Relaxed structures from a DFT study of an O vacancy in a stack of monoclinic HfO2(010) between TiN(001) electrodes with 3.7 more O per nm²

They can include metastable forms and reference structures, such as a clean host or a free molecule. Learned potentials proposed many of the starting structures, and made any amorphous part.

A periodic cell (Hf56N60O119Ti60), relaxed in HSE06:
295
Lattice="10.59 0 0 3.6134 10.0883 0 -0.6001 1.0899 30.2853" pbc="T T T"
Ti 6.753 0.857 0.019
Ti 2.548 1.567 0.006
Ti 9.116 2.566 0.011
Ti 4.935 3.258 0.033
Ti 3.304 5.92 0.002
Ti 9.659 6.567 0.008
Ti 5.635 7.632 0.003
N 8.742 0.36 0.098
N 4.669 1.219 0.141
N 11.136 2.065 0.137
N 7.014 2.893 0.138
N 2.93 3.759 0.108
N 11.791 6.222 0.113
N 7.652 7.097 0.121
N 3.513 7.978 0.101
N 5.896 9.666 0.133
N 9.39 4.549 0.161
N 5.295 5.446 0.191
N 10.009 8.755 0.171
N 6.718 0.797 2.123
N 2.599 1.645 2.115
N 9.082 2.476 2.119
N 4.964 3.318 2.124
N 11.457 4.158 2.12
N 3.232 5.857 2.124
N 9.706 6.658 2.121
N 5.593 7.546 2.111
N 12.062 8.348 2.115
N 7.964 9.202 2.15
N 3.836 10.052 2.112
Ti 8.772 0.359 2.204
Ti 4.662 1.195 2.218
Ti 11.131 2.064 2.199
Ti 7.026 2.917 2.222
Ti 2.905 3.755 2.209
Ti 9.401 4.571 2.222
N 7.334 4.999 2.154
Ti 5.29 5.444 2.227
Ti 11.769 6.241 2.22
Ti 7.649 7.103 2.221
Ti 3.526 7.969 2.214
Ti 10.014 8.76 2.225
Ti 5.894 9.637 2.211
Ti 9.082 2.465 4.246
Ti 4.966 3.311 4.246
Ti 5.602 7.54 4.237
Ti 12.062 8.376 4.249
N 8.769 0.377 4.273
Ti 6.714 0.792 4.278
N 4.658 1.218 4.271
Ti 2.602 1.643 4.262
N 11.137 2.059 4.269
N 7.026 2.894 4.279
N 2.917 3.744 4.263
Ti 11.457 4.148 4.294
N 9.393 4.572 4.275
Ti 7.327 4.984 4.306
N 5.284 5.424 4.274
Ti 3.24 5.848 4.28
N 11.759 6.262 4.271
Ti 9.689 6.676 4.262
N 7.645 7.1 4.268
N 3.536 7.952 4.267
N 10.012 8.78 4.279
Ti 7.963 9.213 4.296
N 5.903 9.63 4.263
Ti 3.846 10.06 4.296
Ti 8.775 0.373 6.343
Ti 4.653 1.241 6.323
Ti 0.544 2.077 6.338
Ti 7.036 2.887 6.331
Ti 2.915 3.763 6.317
Ti 9.403 4.554 6.328
Ti 5.28 5.421 6.321
Ti 11.75 6.283 6.322
Ti 7.639 7.08 6.315
Ti 3.528 7.954 6.32
Ti 10.024 8.769 6.333
Ti 5.903 9.608 6.319
N 6.717 0.792 6.426
N 2.598 1.639 6.418
N 9.093 2.472 6.43
N 4.965 3.322 6.392
N 11.456 4.176 6.428
N 7.335 4.978 6.431
N 3.223 5.866 6.421
N 9.696 6.668 6.418
N 5.594 7.526 6.388
N 12.062 8.367 6.423
N 7.965 9.206 6.418
N 3.846 10.048 6.423
N 8.77 0.372 8.406
N 4.647 1.218 8.4
N 0.574 2.076 8.444
N 7.033 2.858 8.409
N 2.921 3.769 8.37
N 9.415 4.546 8.442
N 5.276 5.428 8.421
N 11.728 6.302 8.431
N 7.633 7.078 8.351
N 3.538 7.975 8.382
N 9.998 8.766 8.433
N 5.915 9.631 8.402
Ti 6.767 0.869 8.536
Ti 2.563 1.577 8.524
Ti 11.523 4.248 8.549
Ti 7.293 4.892 8.541
Ti 3.27 5.957 8.533
Ti 9.625 6.603 8.542
Ti 7.994 9.266 8.509
Ti 3.813 9.959 8.531
Ti 4.845 3.335 8.596
Ti 5.716 7.507 8.598
Ti 9.194 2.499 8.654
Ti 11.952 8.342 8.666
O 4.8 3.255 10.397
O 3.209 6.383 10.437
O 9.249 6.649 10.428
O 5.796 7.613 10.406
O 7.008 0.963 10.527
O 2.373 1.486 10.508
O 9.448 2.255 10.543
O 1.258 4.246 10.499
O 7.299 4.502 10.469
O 8.187 9.345 10.485
O 3.595 9.826 10.512
O 11.698 8.572 10.565
Hf 0.784 2.478 11.405
Hf 6.379 2.744 11.411
Hf 4.203 8.03 11.437
Hf 9.779 8.354 11.419
Hf 12.415 10.467 11.585
Hf 8.059 5.628 11.95
Hf 7.109 10.466 11.86
Hf 2.55 5.262 11.975
O 5.054 1.501 12.523
O 10.264 1.421 12.747
O 4.115 6.532 12.773
O 9.544 6.807 12.808
O 5.641 9.175 12.772
O 2.961 9.044 12.94
O 10.973 9.278 12.905
O 7.652 1.714 12.979
O 1.127 3.94 12.972
O 6.512 4.107 12.959
O 9.071 4.298 13.029
O 8.331 9.16 13.034
O 2.282 1.602 13.08
O 3.743 4.099 13.085
O 12.145 6.508 13.173
O 6.833 6.607 13.164
Hf 5.232 5.405 13.993
Hf 10.538 5.445 14.012
Hf 4.398 10.408 13.996
Hf 9.718 10.522 13.995
Hf 7.899 3.223 14.435
Hf 12.326 8.201 14.426
Hf 2.559 3.142 14.486
Hf 7.054 8.202 14.461
O 6.223 2.114 15.138
O 0.936 1.991 15.233
O 10.693 7.124 15.214
O 5.375 7.152 15.162
O 9.334 4.527 15.535
O 3.21 9.549 15.492
O 8.469 9.591 15.51
O 11.132 9.605 15.523
O 1.371 4.52 15.553
O 4.035 4.522 15.553
O 6.685 4.556 15.567
O 3.58 2.031 15.843
O 8.848 2.06 15.838
O 2.708 7.098 15.845
O 8.012 7.121 15.872
Hf 5.25 3.147 16.607
Hf 10.537 3.129 16.599
Hf 4.403 8.166 16.595
Hf 9.698 8.201 16.601
Hf 2.647 5.415 17.036
Hf 7.948 5.42 17.05
Hf 7.107 10.442 17.024
Hf 12.392 10.468 17.037
O 5.198 1.425 17.727
O 4.349 6.465 17.741
O 9.64 6.49 17.749
O 10.457 1.441 17.758
O 5.669 9.101 18.016
O 1.212 4.032 18.082
O 6.509 4.033 18.093
O 3.013 9.077 18.146
O 10.963 9.088 18.07
O 3.86 4.018 18.158
O 9.153 4.033 18.162
O 8.312 9.073 18.154
O 2.543 1.437 18.486
O 7.836 1.444 18.492
O 6.996 6.48 18.499
O 12.295 6.479 18.497
Hf 5.289 5.409 19.201
Hf 10.586 5.417 19.197
Hf 4.45 10.462 19.184
Hf 9.746 10.466 19.198
Hf 2.586 3.144 19.626
Hf 7.883 3.156 19.64
Hf 7.048 8.193 19.627
Hf 12.338 8.195 19.63
O 0.882 2.078 20.335
O 6.174 2.089 20.339
O 5.335 7.133 20.32
O 10.63 7.132 20.329
O 4.019 4.535 20.675
O 9.318 4.539 20.686
O 3.183 9.58 20.666
O 5.826 9.573 20.723
O 8.474 9.585 20.669
O 11.122 9.58 20.744
O 1.367 4.522 20.755
O 6.666 4.532 20.77
O 3.527 2.089 21.09
O 8.845 2.09 21.077
O 2.694 7.122 21.077
O 7.988 7.133 21.08
Hf 10.532 3.145 21.794
Hf 5.223 3.158 21.799
Hf 4.384 8.191 21.774
Hf 9.687 8.195 21.79
Hf 2.629 5.408 22.227
Hf 7.935 5.442 22.237
Hf 7.08 10.459 22.217
Hf 12.389 10.48 22.225
O -0.12 1.458 22.981
O 5.139 1.48 22.975
O 4.318 6.491 22.96
O 9.619 6.507 22.974
O 1.205 4.005 23.303
O 3.837 4.02 23.312
O 6.488 4.04 23.322
O 9.163 4.065 23.34
O 2.999 9.082 23.293
O 5.645 9.062 23.254
O 8.297 9.087 23.271
O 10.96 9.081 23.272
O 7.806 1.505 23.611
O 1.635 6.489 23.611
O 2.501 1.407 23.692
O 6.957 6.496 23.656
Hf 9.775 10.467 24.338
Hf 5.279 5.426 24.381
Hf 10.6 5.404 24.402
Hf 4.431 10.391 24.392
Hf 2.613 3.092 24.827
Hf 7.93 3.204 24.821
Hf 7.101 8.219 24.83
Hf 12.377 8.169 24.813
O 6.416 1.939 25.721
O 5.482 7.011 25.655
O 10.768 7.108 25.651
O 8.587 9.519 25.741
O 1.06 1.812 25.846
O 4.003 4.458 25.79
O 3.252 9.319 25.8
O 1.356 4.337 25.921
O 9.364 4.572 25.886
O 5.814 9.506 25.87
O 11.199 9.675 25.858
O 2.781 6.806 26.018
O 9.034 2.106 26.082
O 6.692 4.443 26.071
O 8.204 7.088 26.06
O 3.657 2.031 26.309
Hf 4.261 7.992 26.88
Hf 9.777 8.352 26.853
Hf 5.222 3.146 26.973
Hf 10.501 3.146 27.239
Hf 7.941 1.043 27.426
Hf 2.547 5.261 27.41
Hf 8.123 5.582 27.39
Hf 5.949 10.874 27.415
O 9.859 1.269 28.285
O 6.348 2.034 28.314
O 1.704 2.565 28.3
O 8.736 3.789 28.317
O 4.14 4.272 28.342
O 11.219 5.043 28.261
O 11.075 9.363 28.33
O 6.532 6.006 28.422
O 3.076 6.967 28.399
O 9.122 7.23 28.392
O 5.027 9.113 28.359
O 7.527 10.358 28.429
Ti 10.966 5.272 30.161
Ti 6.613 6.108 30.23
Ti 7.484 10.279 30.23
Ti 3.136 11.114 30.178
Ti 11.396 9.365 30.279
